Relaxed structures: Hg0.0625Mg0.9375S0.125Te0.875/Hg0.4375Cd0.5625Te on Hg0.3125Mg0.6875Te(001)

Each layer is strained to the substrate's lattice, and an alloy is one quasirandom cell.

Bulk Hg0.0625Mg0.9375S0.125Te0.875, strained in its (001) plane (1 Hg, 15 Mg, 2 S and 14 Te atoms), relaxed in r2SCAN+rVV10:
32
Lattice="9.1627 0 0 0 9.1627 0 0 0 12.3125" pbc="T T T"
Hg 0.04 0.011 0.838
Mg 4.58 0.001 0.774
Mg 4.385 4.579 0.937
Mg 0.19 4.558 1.026
Te 6.834 4.542 2.327
Te 2.374 0.012 2.447
Te 6.82 0.045 2.408
S 2.332 4.528 2.379
Mg 2.346 6.649 3.708
Mg 2.467 2.463 3.85
Mg 6.869 6.845 3.854
Mg 6.69 2.334 4.009
Te 0.036 2.319 5.288
S 4.541 2.346 5.32
Te 0.063 6.842 5.307
Te 4.557 6.859 5.382
Mg 4.536 0.226 6.703
Mg 0.002 0.008 6.849
Mg 4.583 4.406 6.753
Mg 0 4.576 6.9
Te 2.314 0.029 8.392
Te 6.816 0.023 8.387
Te 2.333 4.554 8.399
Te 6.833 4.557 8.41
Mg 2.292 6.873 9.949
Mg 2.291 2.289 10.002
Mg 6.872 2.294 10.032
Mg 6.827 6.863 10.004
Te 4.559 2.333 11.596
Te 0.025 2.377 11.592
Te 0.013 6.787 11.586
Te 4.534 6.828 11.595

Bulk Hg0.4375Cd0.5625Te, strained in its (001) plane (9 Cd, 7 Hg and 16 Te atoms), relaxed in r2SCAN+rVV10:
32
Lattice="9.1627 0 0 0 9.1627 0 0 0 13.2019" pbc="T T T"
Hg -0.001 0 0.826
Cd 4.582 -0.001 0.826
Hg -0.001 4.582 0.825
Cd 4.582 4.582 0.825
Te 6.866 0 2.48
Te 2.294 4.586 2.475
Te 6.867 4.581 2.48
Te 2.294 9.159 2.476
Hg 2.292 2.291 4.126
Cd 6.872 2.29 4.125
Cd 2.291 6.872 4.127
Cd 6.871 6.872 4.126
Te 4.588 2.291 5.782
Te 9.159 2.295 5.775
Te 0 6.866 5.77
Te 4.581 6.872 5.776
Cd 4.582 -0.001 7.425
Cd -0.001 4.582 7.426
Cd 4.583 4.582 7.426
Hg 9.162 9.162 7.424
Te 2.293 0.001 9.072
Te 2.291 4.581 9.069
Te 6.873 4.586 9.073
Te 6.868 9.159 9.077
Hg 2.291 2.291 10.726
Hg 6.871 2.291 10.728
Hg 2.292 6.872 10.725
Cd 6.871 6.871 10.726
Te 0.001 2.291 12.377
Te 4.581 2.291 12.385
Te 4.586 6.873 12.381
Te 9.16 6.872 12.372

A superlattice of the two layers (14 Cd, 12 Hg, 22 Mg, 4 S and 44 Te atoms), relaxed in r2SCAN:
96
Lattice="9.1627 0 0 0 9.1627 0 0 0 38.2976" pbc="T T T"
Mg 4.566 -0.001 0.716
Hg 0.032 0.049 0.831
Mg 4.383 4.572 0.91
Mg 0.216 4.529 1.023
Te 6.836 4.524 2.302
Te 2.384 0.033 2.425
Te 6.793 0.042 2.378
S 2.346 4.531 2.377
Mg 2.327 6.673 3.691
Mg 6.854 6.839 3.822
Mg 2.487 2.473 3.855
Mg 6.674 2.319 3.991
Te 0.032 2.316 5.267
S 4.548 2.331 5.327
Te 0.044 6.841 5.295
Te 4.549 6.84 5.359
Mg 4.556 0.196 6.692
Mg 0.013 0.014 6.838
Mg 4.584 4.394 6.753
Mg 0 4.563 6.889
Te 2.327 0.021 8.381
Te 6.831 0.024 8.385
Te 2.331 4.555 8.395
Te 6.835 4.556 8.403
Mg 2.296 2.282 9.991
Mg 6.866 2.3 10.033
Mg 2.311 6.874 9.957
Mg 6.852 6.859 9.998
Te 4.555 2.329 11.602
Te 0.026 2.374 11.581
Te 0.027 6.785 11.59
Te 4.556 6.83 11.597
Mg 4.567 9.16 13.103
Hg 0.028 0.015 13.159
Mg 0.201 4.548 13.331
Mg 4.4 4.58 13.257
Te 6.809 0.043 14.74
S 2.337 4.541 14.69
Te 6.847 4.536 14.659
Te 2.361 0.029 14.78
Mg 2.316 6.662 16.022
Mg 2.496 2.492 16.185
Mg 6.86 6.844 16.185
Mg 6.645 2.327 16.347
Te 0.03 2.334 17.573
S 4.526 2.34 17.639
Te 0.052 6.838 17.643
Te 4.535 6.837 17.688
Cd 4.529 0.162 19.118
Hg 0.052 0.043 19.225
Cd 4.573 4.43 19.21
Hg 9.16 4.549 19.313
Te 6.835 0.038 20.805
Te 2.328 0.039 20.898
Te 6.832 4.55 20.911
Te 2.321 4.558 20.923
Cd 2.322 6.886 22.532
Cd 6.836 6.909 22.485
Hg 2.29 2.295 22.615
Cd 6.873 2.258 22.56
Te 9.15 6.874 24.146
Te 9.146 2.292 24.24
Te 4.592 6.88 24.218
Te 4.602 2.287 24.253
Cd 4.587 4.592 25.892
Cd 9.161 4.613 25.868
Hg 9.161 9.135 25.873
Cd 4.583 9.156 25.896
Te 2.286 4.587 27.544
Te 6.881 4.592 27.547
Te 2.288 9.158 27.546
Te 6.874 9.152 27.551
Hg 2.288 2.287 29.22
Hg 6.874 2.289 29.213
Hg 2.29 6.876 29.228
Cd 6.871 6.871 29.219
Te 4.587 2.279 30.897
Te 9.157 2.279 30.888
Te 4.594 6.885 30.892
Te 9.154 6.883 30.884
Hg 0.001 4.582 32.533
Cd 4.589 4.586 32.534
Hg 9.134 -0.001 32.577
Cd 4.617 9.159 32.58
Te 2.295 4.597 34.183
Te 6.873 4.592 34.208
Te 2.294 9.145 34.206
Te 6.875 9.148 34.305
Hg 2.291 2.29 35.827
Cd 6.876 2.334 35.902
Cd 2.259 6.868 35.876
Cd 6.9 6.822 35.953
Te 4.558 2.339 37.531
Te 0.033 2.377 37.532
Te 4.546 6.815 37.545
Te 0.037 6.787 37.625
